Relaxed surfaces of CuNi4O5 (C2/m)

Miller indices refer to the conventional cell with roughly a = 5.1 Å, b = 2.9 Å, c = 12.5 Å, beta = 103.0°. A slab's termination, or an adsorbate's site, needn't be the most stable one. Unless it was free, the lattice is the bulk crystal's, which may come from another functional.

A (113) slab (12 Cu, 48 Ni and 60 O atoms), relaxed in r2SCAN+U:
120
Lattice="5.9793 0 0 -1.125 15.1378 0 0 0 24.6505" pbc="T T F"
Ni 2.599 0.11 7.142
Ni 5.588 0.11 7.142
O 1.181 1.611 7.132
O 4.171 1.611 7.132
O -0.132 13.818 7.122
O 2.857 13.818 7.122
Ni 2.687 3.088 7.172
Ni 5.676 3.088 7.172
O 1.194 4.577 7.176
O 4.184 4.577 7.176
Ni -0.313 6.052 7.234
Ni 2.676 6.052 7.234
O 1.15 7.537 7.253
O 4.14 7.537 7.253
Ni -0.378 9.01 7.328
Ni 2.612 9.01 7.328
Cu 1.955 12.157 7.273
Cu 4.944 12.157 7.273
O 1.145 10.42 7.354
O 4.135 10.42 7.354
O 2.694 0.134 9.202
O 5.684 0.134 9.202
Ni 1.208 1.601 9.196
Ni 4.198 1.601 9.196
O 2.706 3.077 9.223
O 5.696 3.077 9.223
Ni 1.207 4.547 9.24
Ni 4.197 4.547 9.24
O 1.534 12.381 9.202
O 4.523 12.381 9.202
Ni 0.079 13.798 9.171
Ni 3.068 13.798 9.171
O -0.306 6.023 9.285
O 2.684 6.023 9.285
Ni 1.172 7.493 9.322
Ni 4.161 7.493 9.322
Cu 0.644 10.637 9.276
Cu 3.634 10.637 9.276
O -0.29 8.908 9.386
O 2.7 8.908 9.386
O 0.149 10.884 11.195
O 3.139 10.884 11.195
Ni 1.684 12.307 11.245
Ni 4.674 12.307 11.245
Ni 2.78 0.113 11.277
Ni 5.77 0.113 11.277
O 1.275 1.583 11.29
O 4.265 1.583 11.29
Ni 2.762 3.051 11.304
Ni 5.752 3.051 11.304
O 1.25 4.528 11.331
O 4.24 4.528 11.331
Cu 2.208 9.15 11.307
Cu 5.198 9.15 11.307
O 0.178 13.778 11.272
O 3.168 13.778 11.272
Ni -0.258 6 11.371
Ni 2.732 6 11.371
O 1.275 7.418 11.423
O 4.264 7.418 11.423
O 1.729 9.39 13.227
O 4.718 9.39 13.227
Cu 0.796 7.657 13.343
Cu 3.785 7.657 13.343
Ni 0.272 10.808 13.28
Ni 3.262 10.808 13.28
O 1.753 12.28 13.32
O 4.743 12.28 13.32
Ni 0.242 13.757 13.346
Ni 3.231 13.757 13.346
O 2.853 0.087 13.361
O 5.843 0.087 13.361
Ni 1.349 1.557 13.373
Ni 4.338 1.557 13.373
O -0.164 3.03 13.379
O 2.826 3.03 13.379
Ni 1.32 4.501 13.405
Ni 4.309 4.501 13.405
O -0.135 5.924 13.455
O 2.854 5.924 13.455
O 0.304 7.9 15.264
O 3.294 7.9 15.264
Ni 1.832 9.315 15.328
Ni 4.822 9.315 15.328
O 1.435 1.536 15.449
O 4.424 1.536 15.449
O 1.47 4.427 15.448
O 4.46 4.427 15.448
Cu 2.36 6.17 15.375
Cu 5.349 6.17 15.375
O 0.32 10.784 15.366
O 3.309 10.784 15.366
Ni 1.797 12.261 15.41
Ni 4.786 12.261 15.41
O 0.298 13.731 15.427
O 3.287 13.731 15.427
Ni 2.921 0.068 15.455
Ni 5.91 0.068 15.455
Ni -0.065 3.01 15.479
Ni 2.925 3.01 15.479
O 1.858 6.387 17.296
O 4.848 6.387 17.296
Ni 0.392 7.798 17.323
Ni 3.381 7.798 17.323
Cu 1.049 4.651 17.378
Cu 4.039 4.651 17.378
O 1.853 9.271 17.397
O 4.843 9.271 17.397
Ni 0.327 10.756 17.417
Ni 3.317 10.756 17.417
O 2.948 0.059 17.518
O 5.937 0.059 17.518
Ni 1.53 1.56 17.508
Ni 4.52 1.56 17.508
O 0.146 2.99 17.528
O 3.136 2.99 17.528
O 1.809 12.23 17.475
O 4.799 12.23 17.475
Ni 0.317 13.72 17.479
Ni 3.307 13.72 17.479
